Relaxed structures from a DFT study of B on N's site in GaAl7N8 (Cm)

They can include metastable forms and reference structures, such as a clean host or a free molecule. Learned potentials proposed many of the starting structures, and made any amorphous part.

A periodic cell (Al28BGa4N31, charge +3, atomic moments summing to 0.6 μB), relaxed in r2SCAN:
64
Lattice="-5.0094 -6.2314 -5.3961 5.0094 -6.2314 5.3961 -5.0098 -6.2314 5.3975" pbc="T T T"
Al -5.024 -7.837 -2.704
N -4.389 -9.369 -1.854
Al -7.51 -9.372 -1.831
Al -2.514 -9.378 -1.841
N -4.406 -6.276 -1.815
Al -2.495 -6.287 -1.804
Al -2.354 -3.145 -1.796
Al -5.029 -12.459 0.017
N -6.961 -12.436 0.027
N -6.931 -9.352 -0.044
Ga -4.978 -9.374 -0.023
N -1.944 -9.379 -0.008
Al -5.011 -6.263 -0.009
N -1.942 -6.287 0.011
N -1.915 -3.146 0.006
Al -0.005 -3.147 0.004
Ga -0.066 -0.091 -0.046
N -4.415 -10.957 0.936
Al -2.538 -10.938 0.895
N -4.416 -7.78 0.916
Al -2.539 -7.818 0.91
Al -2.501 -4.704 0.903
N 0.612 -4.69 0.924
N 0.609 -1.605 0.918
Al -7.355 -10.85 0.959
N 0.64 -8.058 1.051
B 0.977 -9.323 1.829
N -6.907 -14.053 2.69
Al -5.021 -14.054 2.676
N -1.907 -14.047 2.684
N -6.865 -10.963 2.75
Al -0.106 -11.05 2.746
Al -4.974 -10.949 2.72
N -1.938 -10.934 2.695
Al -4.989 -7.812 2.705
N -1.966 -7.795 2.719
N -1.909 -4.695 2.69
Al -0.017 -4.674 2.703
Al -0.144 -7.664 2.786
N 0.655 -9.355 3.309
N -4.413 -15.621 3.567
N -4.386 -12.531 3.577
Al -2.506 -12.521 3.596
N -4.436 -9.378 3.606
Al -2.55 -9.368 3.593
N -4.406 -6.23 3.561
Al -2.532 -6.208 3.616
N 0.579 -6.22 3.617
Al 2.491 -6.245 3.574
Al -5.122 -15.614 5.25
N -1.912 -12.483 5.387
Ga -5.039 -12.438 5.363
N -1.955 -9.361 5.37
Ga -0.04 -9.367 5.448
N 3.024 -6.253 5.388
Al -2.366 -14.039 6.292
N 0.612 -10.956 6.267
Al -2.503 -10.933 6.293
Al -2.508 -7.791 6.301
N 0.599 -7.78 6.28
Al 2.497 -7.823 6.297
N -1.876 -14.031 8.102
N -1.905 -10.933 8.078
Al -0.018 -10.938 8.058

A periodic cell (Al28BGa4N31, charge -2), relaxed in r2SCAN:
64
Lattice="-5.0094 -6.2314 -5.3961 5.0094 -6.2314 5.3961 -5.0098 -6.2314 5.3975" pbc="T T T"
Al -5.019 -7.758 -2.684
N -4.389 -9.34 -1.866
Al -2.497 -9.333 -1.843
N -4.339 -6.249 -1.781
Al -2.453 -6.217 -1.795
Al -2.419 -3.126 -1.791
N -1.903 -9.321 -0.078
Ga -0.02 -12.429 0.008
Al -0.005 -9.371 0.007
N -6.971 -9.344 -0.006
Ga -5.023 -9.332 -0.027
Al -5.006 -6.235 -0.015
N -1.964 -6.229 0.031
Ga -0.024 -6.247 0.019
N -1.906 -3.114 0.037
Al -0.013 -3.092 0.024
N -4.456 -10.934 0.829
Al -2.533 -10.901 0.848
Al -7.448 -10.907 0.931
N 0.693 -10.872 0.903
N -4.39 -7.763 0.924
Al -2.496 -7.82 0.921
N 0.597 -7.842 0.933
Al -2.515 -4.667 0.916
N 0.612 -4.638 0.913
N 0.598 -1.562 0.934
N -1.902 -14.088 2.717
N -6.907 -14.007 2.689
Al -5.021 -14.036 2.698
N -6.807 -10.908 2.714
Al -4.786 -10.903 2.704
B -1.978 -10.896 2.695
Al -0.012 -10.9 2.704
Al -5.019 -7.767 2.701
Al -0.01 -7.822 2.711
N -1.901 -7.724 2.718
N -1.901 -4.668 2.707
Al -0.001 -4.671 2.693
Al 2.486 -6.243 3.548
N -4.426 -15.597 3.589
Al -2.525 -15.596 3.597
N -4.438 -12.539 3.607
Al -2.513 -12.501 3.618
N -4.477 -9.267 3.647
Al -2.54 -9.302 3.616
N 0.71 -9.329 3.572
N -4.394 -6.21 3.551
Al -2.501 -6.209 3.601
N 0.586 -6.236 3.57
N 3.045 -6.254 5.315
N -1.963 -9.293 5.449
Ga -0.012 -9.341 5.365
N -1.905 -6.233 5.393
Al -0.006 -6.242 5.374
N -1.903 -12.515 5.453
Al -2.518 -14.043 6.317
Al -2.497 -10.908 6.254
N 0.6 -10.933 6.313
Al -2.519 -7.756 6.318
N 0.615 -7.751 6.318
Al 2.51 -7.763 6.317
N -1.896 -14.022 8.084
N -1.915 -10.908 8.069
Al -0.02 -10.905 8.086

A periodic cell (Al28BGa4N31, atomic moments summing to 1.1 μB), relaxed in r2SCAN:
64
Lattice="-5.0094 -6.2314 -5.3961 5.0094 -6.2314 5.3961 -5.0098 -6.2314 5.3975" pbc="T T T"
Al -5 -7.796 -2.689
Al -7.529 -9.374 -1.804
N -4.377 -9.357 -1.847
Al -2.486 -9.34 -1.83
N -4.345 -6.281 -1.776
Al -2.456 -6.239 -1.787
Al -2.45 -3.117 -1.794
Ga -0.009 -12.452 -0.007
N -6.963 -9.342 -0.008
Ga -5.015 -9.33 -0.014
N -1.895 -9.335 -0.031
Al -4.991 -6.236 -0.001
N -1.949 -6.231 0.017
Ga -0.004 -6.231 0.017
N -1.922 -3.116 0.02
Al -0.029 -3.098 0.033
Al -2.544 -10.905 0.775
Al -7.459 -10.906 0.906
N -4.422 -10.94 0.895
N 0.675 -10.877 0.888
N -4.391 -7.76 0.931
Al -2.497 -7.799 0.918
N 0.605 -7.831 0.923
Al -2.513 -4.67 0.908
N 0.614 -4.633 0.917
N 0.608 -1.572 0.931
N -1.891 -14.081 2.697
N -6.891 -14.012 2.701
Al -5.003 -14.028 2.688
Al 0.149 -10.969 2.684
N -6.871 -10.913 2.708
Al -4.937 -10.883 2.714
B -1.911 -10.828 2.743
Al -5.042 -7.754 2.696
Al -0.009 -7.812 2.704
N -1.904 -7.729 2.711
N -1.896 -4.665 2.696
Al 0.001 -4.679 2.697
N -4.419 -15.58 3.592
Al -2.498 -12.587 3.64
N -4.388 -12.48 3.568
N 0.657 -9.36 3.551
N -4.519 -9.278 3.636
N -4.394 -6.212 3.551
Al -2.5 -6.195 3.598
N 0.584 -6.241 3.585
Al 2.48 -6.236 3.556
Al -2.632 -9.197 3.653
N 3.046 -6.25 5.347
Al -4.998 -15.588 5.397
N -1.894 -12.482 5.42
N -1.971 -9.306 5.428
Ga -0.017 -9.349 5.374
N -1.901 -6.229 5.393
Al -0.005 -6.248 5.383
Al -2.515 -14.033 6.309
Al -2.504 -10.897 6.278
N 0.602 -10.935 6.312
Al -2.507 -7.757 6.323
N 0.613 -7.76 6.309
Al 2.501 -7.789 6.299
N -1.918 -14.015 8.083
N -1.908 -10.908 8.081
Al -0.011 -10.898 8.088

A periodic cell (Al28BGa4N31, charge +2), relaxed in r2SCAN:
64
Lattice="-5.0094 -6.2314 -5.3961 5.0094 -6.2314 5.3961 -5.0098 -6.2314 5.3975" pbc="T T T"
Al -4.881 -7.737 -2.679
N -4.393 -9.319 -1.818
Al -2.497 -9.324 -1.763
Al -2.462 -6.212 -1.758
N -4.331 -6.249 -1.7
Ga -9.868 -12.431 0.025
N -6.929 -12.434 0.01
Al -5.045 -12.444 0.012
N -6.954 -9.261 -0.015
Ga -5.024 -9.283 0.006
Al -4.99 -6.211 0.045
N -1.95 -6.218 0.046
N -1.941 -3.134 -0.009
Al -0.02 -3.108 0.036
N -1.897 -9.323 0.054
Ga -0.024 -6.207 0.057
N -1.943 -12.473 0.268
Al -7.457 -10.85 0.893
N -4.452 -10.906 0.934
N 0.7 -10.806 0.859
Al -2.517 -7.757 0.946
Al -2.523 -4.675 0.928
N 0.652 -1.595 0.921
Al -2.61 -10.763 0.97
N 0.612 -7.788 0.95
N -4.408 -7.737 0.97
N 0.601 -4.622 0.959
B -1.438 -12.531 1.758
N -1.894 -13.812 2.574
Al 0.091 -11.086 2.597
N -6.92 -14.005 2.733
Al -5.041 -13.998 2.713
N -6.913 -10.895 2.701
Al -5.031 -10.866 2.729
Al -5.045 -7.758 2.731
N -1.91 -7.764 2.735
Al -0.01 -7.808 2.723
Al 0.004 -4.652 2.735
N -1.899 -4.611 2.718
N 0.537 -9.438 3.515
N -4.402 -15.522 3.598
Al -2.518 -15.538 3.607
N -4.439 -12.436 3.585
Al 2.465 -9.372 3.579
N -4.472 -9.308 3.632
N -4.403 -6.204 3.57
Al -2.498 -6.186 3.61
N 0.597 -6.231 3.637
Al 2.48 -6.212 3.631
Al -2.6 -12.338 3.708
Al -2.603 -9.245 3.66
Al -4.982 -15.53 5.41
N -1.902 -12.413 5.424
Ga -0.058 -9.394 5.364
N -1.986 -9.348 5.416
Al 2.336 -7.925 6.229
Al -2.518 -13.974 6.336
Al -2.472 -7.767 6.324
N 0.522 -7.77 6.304
Al -2.524 -10.878 6.362
N 0.599 -10.914 6.352
Al 0 -10.868 8.125
N -1.939 -13.995 8.157
N -1.903 -10.898 8.172

A periodic cell (Al28BGa4N31, charge +4), relaxed in r2SCAN:
64
Lattice="-5.0094 -6.2314 -5.3961 5.0094 -6.2314 5.3961 -5.0098 -6.2314 5.3975" pbc="T T T"
Al -4.849 -7.792 -2.696
Al -7.539 -9.391 -1.774
N -4.385 -9.338 -1.82
Al -2.484 -9.327 -1.79
N -4.391 -6.237 -1.782
Al -2.467 -6.222 -1.782
Al -2.487 -3.129 -1.819
Al -5.037 -12.457 0.005
N -6.927 -12.446 -0.006
N -6.965 -9.294 -0.018
Ga -5.03 -9.295 -0.002
N -1.883 -9.317 0.021
Al -4.983 -6.219 0.026
N -1.957 -6.232 0.009
Ga -0.027 -6.219 0.047
N -1.897 -3.17 -0.03
Al 0.003 -3.133 0.029
N -1.917 -12.498 0.294
Al -2.62 -10.778 0.788
Al -7.466 -10.877 0.888
N -4.43 -10.912 0.929
N 0.646 -10.853 0.888
Al -2.513 -7.763 0.913
N 0.622 -7.801 0.938
N -4.397 -7.748 0.935
Al -2.511 -4.698 0.904
N 0.617 -4.64 0.943
N 0.653 -1.597 0.912
B -1.734 -12.526 1.758
N -1.854 -13.79 2.529
N -6.913 -14.007 2.723
Al -5.032 -14.007 2.706
N -6.918 -10.903 2.688
Al -5.029 -10.886 2.711
Al 0.27 -10.928 2.679
Al -5.024 -7.765 2.692
N -1.885 -7.756 2.704
Al 0.018 -7.777 2.709
Al 0.019 -4.661 2.716
N -1.882 -4.624 2.691
N -4.392 -15.537 3.589
N -4.409 -12.438 3.574
N 0.598 -9.354 3.554
N -4.42 -9.336 3.601
N -4.385 -6.216 3.552
Al -2.478 -6.171 3.586
N 0.62 -6.223 3.637
Al 2.486 -6.225 3.55
Al -2.603 -12.504 3.777
Al -2.625 -9.039 3.763
Al -4.98 -15.54 5.403
N -1.884 -12.435 5.437
N -1.96 -9.355 5.42
Ga -0.035 -9.389 5.383
Ga -4.827 -6.236 5.383
Al 2.348 -7.996 6.187
Al -2.509 -14.002 6.338
N 0.612 -10.925 6.331
Al -2.464 -7.764 6.335
N 0.546 -7.774 6.306
Al -2.516 -10.895 6.351
N -1.903 -14.008 8.14
Al 0.008 -10.88 8.102
N -1.89 -10.9 8.155

A periodic cell (Al28BGa4N31, charge -1, atomic moments summing to 0.6 μB), relaxed in r2SCAN:
64
Lattice="-5.0094 -6.2314 -5.3961 5.0094 -6.2314 5.3961 -5.0098 -6.2314 5.3975" pbc="T T T"
Al -5.006 -7.774 -2.689
N -4.38 -9.347 -1.866
Al -2.486 -9.322 -1.857
N -4.328 -6.274 -1.776
Al -2.445 -6.228 -1.792
Al -2.44 -3.13 -1.791
N -1.887 -9.298 -0.094
Ga -0.014 -12.436 -0.003
N -6.959 -9.34 -0.011
Ga -5.011 -9.329 -0.025
Al -4.987 -6.236 -0.003
N -1.95 -6.224 0.025
Ga -0.004 -6.236 0.014
N -1.918 -3.105 0.033
Al -0.025 -3.093 0.031
Al -2.514 -10.855 0.788
Al -7.441 -10.907 0.91
N -4.43 -10.938 0.854
N 0.702 -10.873 0.886
N -4.38 -7.761 0.93
Al -2.487 -7.811 0.914
N 0.605 -7.838 0.925
Al -2.51 -4.662 0.912
N 0.62 -4.632 0.913
N 0.605 -1.564 0.929
N -6.884 -13.998 2.682
Al -4.994 -14.023 2.688
N -1.895 -14.048 2.714
Al 0.069 -10.972 2.675
N -6.833 -10.911 2.706
Al -4.875 -10.89 2.698
B -1.942 -10.869 2.678
Al -5.031 -7.76 2.697
N -1.905 -7.754 2.717
Al -0.011 -7.83 2.703
N -1.893 -4.663 2.699
Al 0.005 -4.677 2.691
N 0.668 -9.368 3.549
N -4.391 -6.212 3.547
Al 2.485 -6.238 3.549
N -4.411 -15.583 3.584
Al -2.514 -15.588 3.592
N -4.385 -12.495 3.58
N -4.508 -9.277 3.642
Al -2.612 -9.279 3.646
Al -2.497 -6.209 3.593
N 0.586 -6.246 3.566
Al -2.467 -12.503 3.687
N 3.044 -6.237 5.327
Al -4.999 -15.594 5.392
N -1.967 -9.299 5.438
Ga -0.014 -9.348 5.366
N -1.895 -6.23 5.382
Al 0.003 -6.244 5.369
N -1.884 -12.507 5.477
Al -2.513 -14.046 6.323
Al -2.493 -10.901 6.274
N 0.607 -10.932 6.312
N 0.619 -7.755 6.304
Al 2.51 -7.757 6.309
Al -2.509 -7.75 6.312
N -1.909 -14.026 8.094
N -1.906 -10.903 8.076
Al -0.009 -10.897 8.086

A periodic cell (Al28BGa4N31, charge +1, atomic moments summing to 1.7 μB), relaxed in r2SCAN:
64
Lattice="-5.0094 -6.2314 -5.3961 5.0094 -6.2314 5.3961 -5.0098 -6.2314 5.3975" pbc="T T T"
Al -5.004 -7.788 -2.696
Al -7.532 -9.376 -1.807
N -4.384 -9.345 -1.847
Al -2.493 -9.337 -1.838
N -4.376 -6.255 -1.783
Al -2.468 -6.244 -1.787
Al -2.442 -3.102 -1.781
N -6.974 -9.341 -0.011
Ga -5.029 -9.324 -0.018
N -1.902 -9.326 -0.036
Al -4.999 -6.231 0.006
N -1.961 -6.229 0.013
Ga -0.018 -6.229 0.027
N -1.905 -3.111 0.02
Al -0.013 -3.111 0.029
Al -2.578 -10.897 0.703
Al -7.466 -10.908 0.891
N -4.435 -10.935 0.899
N 0.655 -10.872 0.891
N -4.393 -7.759 0.923
Al -2.506 -7.794 0.904
N 0.607 -7.83 0.924
Al -2.51 -4.667 0.907
N 0.616 -4.638 0.921
N 0.609 -1.578 0.924
N -1.896 -14.057 2.701
N -6.903 -14.009 2.696
Al -5.016 -14.036 2.689
N -6.908 -10.908 2.706
Al -4.986 -10.903 2.702
B -1.881 -10.895 2.701
Al 0.258 -10.906 2.703
Al -5.021 -7.766 2.689
N -1.897 -7.757 2.699
Al 0.004 -7.791 2.702
N -1.894 -4.667 2.693
Al 0.004 -4.671 2.699
N -4.421 -15.582 3.592
N -4.419 -12.479 3.571
N -4.46 -9.323 3.612
N 0.668 -9.32 3.574
N -4.386 -6.225 3.551
Al -2.496 -6.199 3.592
N 0.59 -6.231 3.589
Al 2.488 -6.237 3.556
Al -2.56 -12.63 3.694
Al -2.594 -9.172 3.689
Al -5.004 -15.579 5.392
N -1.901 -12.485 5.431
N -1.959 -9.325 5.426
Ga -0.002 -9.345 5.396
Al -0.009 -6.25 5.381
N -1.905 -6.235 5.387
N 3.052 -6.248 5.356
Al -2.513 -14.04 6.324
Al -2.506 -10.908 6.296
N 0.606 -10.935 6.315
Al -2.51 -7.76 6.321
N 0.614 -7.753 6.317
Al 2.502 -7.787 6.301
N -1.897 -14.02 8.095
N -1.905 -10.907 8.088
Al -0.007 -10.904 8.092
Ga -0.003 -12.459 10.783

A periodic cell (Al28BGa4N31, charge +3, atomic moments summing to 0.5 μB), relaxed in r2SCAN:
64
Lattice="-5.0094 -6.2314 -5.3961 5.0094 -6.2314 5.3961 -5.0098 -6.2314 5.3975" pbc="T T T"
Al -4.859 -7.776 -2.69
N -4.383 -9.338 -1.825
Al -2.485 -9.33 -1.782
N -4.363 -6.244 -1.752
Al -2.466 -6.219 -1.778
Al -2.516 -3.14 -1.823
Al -5.038 -12.454 0.004
N -6.925 -12.441 -0.003
N -6.955 -9.283 -0.021
Ga -5.023 -9.296 -0.004
N -1.885 -9.323 0.032
Al -4.982 -6.219 0.028
N -1.95 -6.227 0.019
Ga -0.021 -6.216 0.045
N -1.916 -3.151 -0.024
Al -0.004 -3.122 0.025
N -1.919 -12.49 0.265
Al -7.464 -10.868 0.887
N -4.434 -10.913 0.928
Al -2.607 -10.78 0.866
N 0.671 -10.836 0.871
Al -2.51 -7.762 0.921
N 0.622 -7.797 0.937
N -4.398 -7.748 0.945
Al -2.511 -4.689 0.91
N 0.615 -4.633 0.944
N 0.653 -1.594 0.912
B -1.54 -12.534 1.749
N -1.862 -13.809 2.549
Al 0.151 -11 2.637
N -6.914 -14.009 2.722
Al -5.034 -14.006 2.704
N -6.913 -10.902 2.689
Al -5.03 -10.882 2.714
Al -5.028 -7.766 2.704
N -1.892 -7.763 2.711
Al 0.011 -7.794 2.709
Al 0.017 -4.664 2.718
N -1.885 -4.621 2.698
N 0.566 -9.4 3.529
N -4.386 -6.214 3.55
Al -2.518 -15.581 3.607
N -4.393 -15.533 3.588
N -4.417 -12.44 3.573
N -4.438 -9.329 3.609
Al -2.483 -6.182 3.591
N 0.614 -6.232 3.634
Al 2.492 -6.223 3.594
Al -2.594 -12.437 3.735
Al -2.602 -9.149 3.703
Al -4.976 -15.538 5.401
N -1.888 -12.429 5.424
N -1.969 -9.355 5.414
Ga -0.041 -9.394 5.372
Ga -4.841 -6.219 5.386
Al 2.347 -7.957 6.206
Al -2.508 -13.992 6.333
N 0.611 -10.923 6.334
Al -2.466 -7.767 6.322
N 0.539 -7.774 6.3
Al -2.515 -10.893 6.352
N -1.915 -14.008 8.144
Al 0.009 -10.877 8.106
N -1.891 -10.903 8.158

A periodic cell (Al28BGa4N31, charge +4), relaxed in r2SCAN:
64
Lattice="-5.0094 -6.2314 -5.3961 5.0094 -6.2314 5.3961 -5.0098 -6.2314 5.3975" pbc="T T T"
Al -4.985 -7.724 -2.705
N -4.368 -9.287 -1.869
Al -2.488 -9.346 -1.779
N -4.421 -6.201 -1.777
Al -2.515 -6.208 -1.759
Ga -5.015 -9.191 -0.058
N -6.962 -9.331 0.008
N -1.981 -9.318 0.047
Al -0.096 -9.195 -0.035
N -1.946 -6.2 0.03
Ga 0 -6.191 0.045
N -1.902 -3.083 0.012
Al -0.017 -3.091 -0.009
N -2.284 -12.378 0.059
Ga -0.456 -11.844 0.359
N 0.661 -1.392 0.763
Al -6.84 -10.92 0.912
N -4.655 -10.901 0.942
Al -2.518 -7.726 0.941
Al -2.49 -4.642 0.912
N 0.631 -4.579 0.939
Al -2.709 -10.743 1.021
N 0.607 -7.825 0.957
N -4.399 -7.717 0.99
N -1.865 -13.999 2.71
N -6.908 -10.907 2.745
N -1.971 -10.873 2.738
N -1.898 -7.782 2.721
Al -0.007 -7.795 2.72
N -1.879 -4.606 2.702
Al 0.012 -4.615 2.697
N -6.886 -14.004 2.785
Al -4.995 -14.003 2.759
Al -5.013 -10.907 2.844
Al -5.036 -7.813 2.755
Al -0.097 -10.882 2.879
Al -2.327 -6.175 3.494
Al 2.487 -6.219 3.534
Al -2.504 -15.551 3.618
N -4.374 -12.467 3.606
Al -2.495 -12.469 3.647
N -4.408 -9.333 3.628
N 0.614 -9.342 3.581
Al 2.509 -9.337 3.607
N 0.563 -6.208 3.568
N -4.409 -15.577 3.652
Al -2.52 -9.305 3.654
N -4.34 -6.296 3.833
B -3.744 -6.699 5.145
N -1.903 -12.465 5.434
N -1.934 -9.356 5.437
Ga 0.009 -9.38 5.445
N -2.331 -6.268 5.399
Al 0.562 -6.258 5.392
Al -0.008 -12.442 5.453
Al -2.509 -14.018 6.329
Al -2.487 -10.915 6.33
N 0.632 -10.95 6.392
Al -2.338 -7.872 6.429
N 0.588 -7.791 6.37
Al 2.497 -7.84 6.365
N -1.903 -14.007 8.127
N -1.858 -10.907 8.142
Al 0.033 -10.894 8.163

A periodic cell (Al28BGa4N31, charge +2), relaxed in r2SCAN:
64
Lattice="-5.0094 -6.2314 -5.3961 5.0094 -6.2314 5.3961 -5.0098 -6.2314 5.3975" pbc="T T T"
B -3.943 -6.333 -3.581
Al -5.172 -7.928 -2.614
N -4.41 -6.255 -2.048
Al -2.391 -6.199 -1.853
N -4.419 -9.373 -1.814
Al -2.512 -9.339 -1.834
Al -2.455 -3.07 -1.808
Ga -0.109 -12.149 -0.075
Al -0.098 -9.23 -0.106
N -2.014 -12.427 -0.018
N -7.074 -9.447 0.049
Ga -5.082 -9.37 0.028
N -1.959 -9.311 -0.025
N -1.987 -6.206 -0.028
Ga -0.026 -6.181 -0.019
N -1.88 -3.055 0.007
N -4.413 -10.921 0.929
Al -2.542 -10.86 0.885
Al -2.54 -7.758 0.881
N 0.589 -7.81 0.886
N -4.438 -7.743 0.886
Al -2.498 -4.634 0.876
N 0.607 -4.576 0.906
Al -7.398 -11.102 1.012
N 0.627 -1.366 1.056
N -6.862 -14.028 2.701
Al -4.975 -13.995 2.671
N -1.982 -14.04 2.724
N -1.949 -10.873 2.692
Al -4.955 -10.847 2.727
Al -0.108 -10.803 2.687
N -1.91 -7.771 2.658
Al -0.014 -7.76 2.664
Al -5.022 -7.737 2.696
N -1.911 -4.653 2.669
Al -0.017 -4.681 2.682
N -6.814 -10.839 2.769
N 0.638 -9.335 3.495
N 0.606 -6.223 3.544
Al 2.487 -6.21 3.546
N -4.444 -15.574 3.56
Al -2.568 -15.627 3.616
Al -2.529 -12.451 3.595
N -4.398 -12.435 3.553
N -4.403 -9.261 3.618
Al -2.527 -9.284 3.585
N -4.387 -6.169 3.561
Al -2.477 -6.211 3.562
N -1.802 -6.256 5.302
Al 0.066 -6.217 5.349
N -1.905 -12.468 5.369
Al -0.021 -12.454 5.388
Al -5 -9.269 5.395
N -1.967 -9.324 5.378
Ga -0.01 -9.325 5.357
N 0.609 -10.924 6.245
Al -2.522 -14.042 6.292
Al -2.508 -10.891 6.277
N 0.612 -7.75 6.282
Al 2.489 -7.767 6.292
Al -2.369 -7.736 6.285
Al -0.017 -10.877 8.035
N -1.9 -13.985 8.074
N -1.908 -10.889 8.065

A periodic cell (Al28BGa4N31, charge +3, atomic moments summing to 0.6 μB), relaxed in r2SCAN:
64
Lattice="-5.0094 -6.2314 -5.3961 5.0094 -6.2314 5.3961 -5.0098 -6.2314 5.3975" pbc="T T T"
Al -4.995 -7.695 -2.704
N -4.363 -9.284 -1.891
Al -2.479 -9.343 -1.793
Al -2.52 -6.209 -1.753
N -4.417 -6.214 -1.719
Ga -5.005 -9.208 -0.078
N -6.955 -9.327 0.004
N -1.969 -9.325 0.039
Al -0.075 -9.258 -0.04
N -1.943 -6.204 0.036
N -1.908 -3.082 0.018
Al -0.023 -3.069 -0.008
N -2.25 -12.368 0.091
Ga -0.001 -6.206 0.05
Ga -0.385 -11.829 0.621
N 0.619 -1.346 0.736
Al -6.857 -10.921 0.903
N -4.644 -10.902 0.939
N 0.612 -7.852 0.947
Al -2.505 -7.743 0.936
Al -2.496 -4.641 0.914
N 0.631 -4.579 0.927
Al -2.684 -10.747 1.038
N -4.39 -7.744 0.965
Al -5.011 -14.015 2.747
N -1.875 -13.999 2.727
N -6.907 -10.91 2.743
Al -5.019 -7.821 2.726
N -1.862 -7.809 2.706
Al 0.016 -7.815 2.72
N -1.86 -4.611 2.694
Al 0.024 -4.622 2.689
N -6.906 -13.994 2.753
Al -5.009 -10.911 2.84
N -2.034 -10.862 2.802
Al -0.136 -10.908 2.913
Al -2.335 -6.201 3.459
N -4.408 -15.585 3.632
Al -2.505 -15.562 3.614
N -4.395 -12.482 3.609
N 0.611 -9.359 3.597
N -4.427 -9.334 3.63
Al 2.506 -9.344 3.612
N -4.257 -6.34 3.635
N 0.596 -6.215 3.561
Al 2.534 -6.216 3.567
Al -2.519 -12.473 3.666
Al -2.542 -9.288 3.67
B -3.846 -6.55 5.065
N -1.907 -12.462 5.449
Al 0.586 -6.254 5.389
N -2.353 -6.225 5.363
Al -0.006 -12.45 5.475
Ga -0.005 -9.368 5.456
N -1.954 -9.327 5.451
Al -2.507 -14.021 6.334
Al -2.486 -10.902 6.336
N 0.625 -10.942 6.389
Al -2.413 -7.812 6.389
N 0.598 -7.786 6.369
Al 2.508 -7.826 6.371
N -1.897 -14.014 8.129
N -1.854 -10.907 8.14
Al 0.046 -10.939 8.178

A periodic cell (Al56BGa8N63, charge -2), relaxed in r2SCAN:
128
Lattice="-10.0192 -6.2314 0.0014 10.0192 -6.2314 -0.0014 -0.0004 -6.2314 10.7936" pbc="T T T"
Ga -4.957 -9.359 0.02
Al -4.983 -6.232 0.007
N -1.946 -6.217 0
Ga 0.011 -6.213 0.004
N 3.15 -6.226 0.009
Al 5.078 -6.22 0.017
Ga -4.989 -3.111 0.005
N -1.889 -3.13 0.004
Al 0.02 -3.131 0.005
N 3.093 -3.119 0.002
Al -2.28 -10.902 0.913
B 0.521 -10.9 0.921
Al 2.486 -10.911 0.914
Al -7.505 -7.775 0.901
Al -2.499 -7.778 0.911
N 0.633 -7.761 0.914
Al 2.522 -7.796 0.9
N 5.638 -7.766 0.946
Al 7.527 -7.801 0.91
N -4.383 -7.745 0.943
N -4.365 -4.705 0.932
Al -2.484 -4.668 0.912
Al 2.538 -4.675 0.908
N 5.714 -4.702 0.932
N 0.642 -4.641 0.928
N 0.636 -1.667 0.924
Al -4.957 -10.906 2.693
N 3.181 -10.908 2.738
Al -9.991 -7.767 2.691
N -6.904 -7.776 2.709
Al -5.008 -7.776 2.709
N -1.883 -7.797 2.708
Al 0.026 -7.821 2.69
N 3.114 -7.794 2.709
Al 5.012 -7.798 2.709
N 8.137 -7.79 2.708
Al -4.977 -4.675 2.712
N -1.876 -4.669 2.708
Al 0.028 -4.67 2.702
N 3.141 -4.677 2.706
N -1.959 -10.901 2.799
Al -0.024 -10.91 2.765
Al -2.499 -12.471 3.619
Al 2.486 -12.443 3.589
Al 2.517 -9.367 3.596
Al -7.485 -9.343 3.597
N -4.429 -9.331 3.614
Al -2.524 -9.34 3.615
N 0.63 -9.331 3.632
N 5.631 -9.344 3.609
Al 7.531 -9.341 3.596
N -4.353 -6.234 3.571
Al -2.461 -6.236 3.601
N 0.602 -6.234 3.601
Al 2.506 -6.234 3.591
N 5.623 -6.247 3.577
N 0.637 -3.115 3.568
N 0.595 -12.491 3.677
Ga 0.012 -15.573 5.402
N -1.911 -12.467 5.424
Al -0.001 -12.469 5.426
N 3.063 -12.462 5.402
Ga 5.01 -12.458 5.394
N -6.914 -9.347 5.41
Al -5.011 -9.344 5.407
N -1.966 -9.341 5.418
Ga -0.008 -9.342 5.422
N 3.119 -9.347 5.408
Al 5.021 -9.348 5.4
N 8.072 -9.345 5.402
N -1.891 -6.232 5.407
Al 0.02 -6.234 5.404
N 3.048 -6.23 5.404
Ga 4.999 -6.231 5.405
Al -2.503 -14.018 6.311
N 0.621 -13.984 6.328
Al 2.51 -14.019 6.311
Al -7.519 -10.901 6.319
N -4.4 -10.871 6.329
Al -2.505 -10.907 6.313
N 0.617 -10.938 6.337
Al 2.51 -10.902 6.306
N 5.638 -10.871 6.321
Al 7.534 -10.907 6.31
N -4.396 -7.818 6.325
Al -2.503 -7.783 6.311
N 0.62 -7.76 6.325
Al 2.508 -7.796 6.312
N 5.624 -7.822 6.326
N 0.611 -4.703 6.327
Al 0.016 -17.141 8.134
Al -5.008 -14.019 8.108
N -1.896 -14.005 8.091
Al 0.007 -14.004 8.091
N 3.12 -14.026 8.101
N -6.904 -10.9 8.107
Al -5.008 -10.901 8.112
N -1.885 -10.908 8.102
Al 0.016 -10.906 8.107
N 3.118 -10.901 8.098
Al 5.015 -10.903 8.098
N 8.124 -10.907 8.102
Al -5.006 -7.793 8.106
N -1.895 -7.795 8.091
Al 0.008 -7.798 8.094
N 3.121 -7.793 8.099
N 0.598 -15.535 8.941
N 5.631 -9.346 8.946
N 0.636 -6.273 8.898
Al -2.494 -15.567 8.988
Al 2.489 -15.58 9.014
Al -7.507 -12.463 9.017
N -4.397 -12.459 8.992
Al -2.501 -12.46 8.995
N 0.641 -12.454 8.958
Al 2.544 -12.464 9.007
N 5.599 -12.462 8.98
Al 7.506 -12.472 8.987
N 0.607 -9.356 8.995
N -4.363 -9.348 8.954
Al -2.474 -9.347 8.999
Al 2.517 -9.344 9.002
N 3.117 -15.561 10.784
N -1.952 -15.504 10.757
Al -0.012 -15.538 10.771
N -6.849 -12.485 10.784
N 8.005 -12.528 10.756
Ga 0.001 -6.244 10.792
